Relaxed crystal structures

CaFeB2 (Pnma), relaxed in r2SCAN:
{"group": "Pnma", "cell": {"a": 5.881, "b": 5.375, "c": 6.146}, "sites": [["Ca", "4c", 0.0021, 0.25, 0.6485], ["Fe", "4c", 0.1812, 0.25, 0.1957], ["B", "8d", 0.3897, 0.089, 0.4504]]}

ThVB2 (Pnma), relaxed in r2SCAN:
{"group": "Pnma", "cell": {"a": 6.156, "b": 5.423, "c": 6.774}, "sites": [["Th", "4c", 0.0185, 0.25, 0.6664], ["V", "4c", 0.1847, 0.25, 0.1881], ["B", "8d", 0.3808, 0.0846, 0.4659]]}
